Relaxed surfaces of VRu3Ge2 (P-3m1)

Miller indices refer to the conventional cell with roughly a = 4.2 Å, c = 5.2 Å. A slab's termination, or an adsorbate's site, needn't be the most stable one. Unless it was free, the lattice is the bulk crystal's, which may come from another functional.

A (0001) slab (8 Ge, 12 Ru and 4 V atoms), relaxed in r2SCAN:
24
Lattice="4.2207 0 0 0 7.3221 0 0 0 25.0547" pbc="T T F"
Ru 2.11 3.6 7.806
Ge 2.11 1.124 8.256
Ge 0 4.982 8.261
Ru 0 2.323 9.135
Ru 2.11 6.162 9.165
V 0 0.035 9.755
V 2.11 3.621 9.903
Ru 2.11 1.22 10.905
Ru 0 4.84 10.855
Ge 0 2.439 11.592
Ge 2.11 6.07 11.595
Ru 0 7.289 12.425
Ru 2.11 3.67 12.631
Ge 2.11 1.198 13.464
Ge 0 4.889 13.461
Ru 0 2.417 14.151
Ru 2.11 6.118 14.201
V 0 0.016 15.153
V 2.11 3.602 15.301
Ru 2.11 1.314 15.921
Ru 0 4.797 15.891
Ge 0 2.513 16.801
Ge 2.11 5.977 16.795
Ru 0 0.037 17.25

A (0001) slab (8 Ge, 12 Ru and 4 V atoms), relaxed in r2SCAN with the first 10 atoms held:
24
Lattice="4.2207 0 0 0 7.3221 0 0 0 24.0808" pbc="T T F"
Ge 0 2.44 10.58
Ge 2.11 6.101 10.58
Ru 2.11 3.649 11.553
Ru 0 7.31 11.553
Ge 2.11 1.197 12.527
Ge 0 4.858 12.527
Ru 0 2.424 13.284
Ru 2.11 6.085 13.284
V 2.11 3.645 14.177
V 0 7.306 14.177
Ge 2.11 1.214 7.376
Ge 0 4.876 7.376
Ru 0 2.436 8.188
Ru 2.11 6.097 8.188
V 2.11 3.656 8.778
V 0 7.317 8.778
Ru 2.11 1.216 9.886
Ru 0 4.877 9.886
Ru 2.11 1.205 14.939
Ru 0 4.866 14.939
Ge 0 2.425 15.89
Ge 2.11 6.086 15.89
Ru 2.11 3.646 16.414
Ru 0 7.307 16.414

A (11-20) slab (12 Ge, 18 Ru and 6 V atoms), relaxed in r2SCAN:
36
Lattice="5.2473 0 0 0.0113 7.3221 0 0 0 25.1118" pbc="T T F"
Ge 1.593 1.368 7.065
Ge 3.665 5.954 7.065
V 0.006 3.661 7.331
Ru 4.284 1.114 7.386
Ru 0.974 6.209 7.386
Ru 2.629 3.661 7.494
V 0 0 9.223
Ru 0.85 2.437 9.424
Ge 3.565 2.388 9.396
Ge 1.693 4.934 9.396
Ru 4.408 4.885 9.424
Ru 2.624 0 9.561
Ge 1.644 1.201 11.513
Ru 4.38 1.24 11.536
V 0.006 3.661 11.48
Ru 2.629 3.661 11.498
Ru 0.879 6.082 11.536
Ge 3.615 6.121 11.513
V 0 0 13.632
Ru 2.624 0 13.614
Ru 0.873 2.421 13.576
Ge 3.609 2.46 13.599
Ge 1.649 4.862 13.599
Ru 4.385 4.902 13.576
Ru 2.629 3.661 15.551
Ru 4.403 1.224 15.688
Ge 1.688 1.273 15.716
Ge 3.571 6.049 15.716
Ru 0.856 6.098 15.688
V 0.006 3.661 15.889
Ru 2.624 0 17.618
Ru 0.969 2.548 17.726
Ru 4.29 4.774 17.726
V 0 0 17.781
Ge 3.66 2.293 18.047
Ge 1.599 5.029 18.047

A (10-12) slab (12 Ge, 18 Ru and 6 V atoms), relaxed in r2SCAN:
36
Lattice="4.2207 0 0 0 9.0016 0 0 0 25.4034" pbc="T T F"
Ge 2.11 8.9 7.116
Ge 2.11 3.093 7.269
V 2.11 6.094 7.383
Ru 0 1.489 7.518
Ru 0 4.535 7.467
Ru 0 7.624 7.623
V 0 3.03 9.324
Ru 2.11 1.506 9.506
Ru 2.11 4.495 9.528
Ge 0 5.979 9.455
Ge 0 0.071 9.603
Ru 2.11 7.455 9.66
Ge 2.11 2.997 11.532
V 2.11 0.069 11.602
Ru 0 1.559 11.629
Ru 0 4.548 11.661
Ge 2.11 6.075 11.729
Ru 0 7.568 11.68
Ge 0 0.106 13.675
Ru 2.11 1.633 13.743
Ru 2.11 7.615 13.723
Ru 2.11 4.622 13.774
V 0 6.113 13.801
Ge 0 3.185 13.872
Ru 0 7.729 15.743
Ge 2.11 6.111 15.8
Ge 2.11 0.203 15.949
Ru 0 1.687 15.877
Ru 0 4.676 15.898
V 2.11 3.153 16.08
Ru 2.11 7.56 17.781
Ru 2.11 1.647 17.937
Ru 2.11 4.693 17.885
V 0 0.088 18.02
Ge 0 3.09 18.135
Ge 0 6.283 18.287

A (10-13) slab (28 Ge, 42 Ru and 14 V atoms), relaxed in r2SCAN:
84
Lattice="8.4515 0 0 -2.1351 12.1641 0 0 0 25.6019" pbc="T T F"
Ge -0.046 9.305 7.551
Ge 4.249 9.324 7.573
Ru 2.094 10.632 7.624
Ru 2.107 7.843 7.952
Ru 6.322 7.965 7.997
V 0.028 6.504 8.248
V 4.181 6.507 8.248
Ge -0.018 3.714 8.316
Ge 4.236 3.723 8.344
Ru 2.102 5.003 8.626
Ru 6.339 5.065 8.62
Ge 4.233 0.618 8.985
Ru 2.096 2.173 8.982
Ru 6.353 2.197 8.989
Ge -0.002 0.609 9.057
V 6.329 9.935 9.411
Ru -0.104 11.298 9.389
Ru 4.294 11.294 9.409
V 2.099 9.861 9.553
Ru 0.005 8.377 9.962
Ru 4.201 8.386 10.003
Ge 2.103 6.965 10.21
Ge 6.333 6.977 10.207
Ru -0.002 5.53 10.58
Ru 4.218 5.534 10.574
Ge 2.101 3.958 10.814
Ge 6.347 3.971 10.805
Ru 4.227 2.554 10.921
V 2.122 1.032 11.036
V 6.335 1.029 11.049
Ru -0.001 2.537 10.95
Ru 2.105 11.756 11.381
Ru 6.314 11.754 11.493
Ge -0.013 10.307 11.637
Ge 4.21 10.301 11.675
Ru 6.363 8.812 12
Ru 2.063 8.791 12.092
Ge -0.012 7.294 12.446
Ge 4.219 7.29 12.423
Ru 2.108 5.827 12.594
Ru 6.333 5.824 12.592
V -0.001 4.342 12.818
V 4.221 4.319 12.785
Ru 2.112 2.834 13.008
Ru 6.338 2.837 13.01
Ge 0.001 1.371 13.18
Ge 4.231 1.367 13.157
Ru 0.021 12.034 13.511
Ru 4.173 12.014 13.603
Ge 6.326 10.524 13.928
Ge 2.098 10.518 13.966
Ru 4.222 9.071 14.109
Ru -0.021 9.069 14.222
V 2.097 7.629 14.566
V 6.336 7.632 14.554
Ru -0.007 6.107 14.682
Ru 4.221 6.124 14.652
Ge 2.119 4.703 14.789
Ge 6.324 4.69 14.797
Ru 0.001 3.127 15.028
Ru 4.221 3.131 15.022
Ge 2.116 1.696 15.392
Ge 6.338 1.684 15.396
Ru 0.018 0.275 15.599
Ru 4.214 0.284 15.641
V -0.015 10.964 16.049
Ru 2.188 9.527 16.213
Ru 6.242 9.531 16.193
V 4.207 10.89 16.192
Ge 4.221 8.052 16.545
Ru 2.124 6.488 16.621
Ru 6.318 6.464 16.614
Ge -0.014 8.043 16.617
Ru 6.332 3.596 16.983
Ru 2.118 3.658 16.976
Ge -0.016 4.938 17.259
Ge 4.237 4.947 17.286
V 0.038 2.154 17.354
V 4.192 2.157 17.355
Ru 6.349 0.696 17.605
Ru 2.112 0.818 17.651
Ru -0.009 10.194 17.978
Ge 6.287 11.501 18.029
Ge 2.13 11.52 18.051
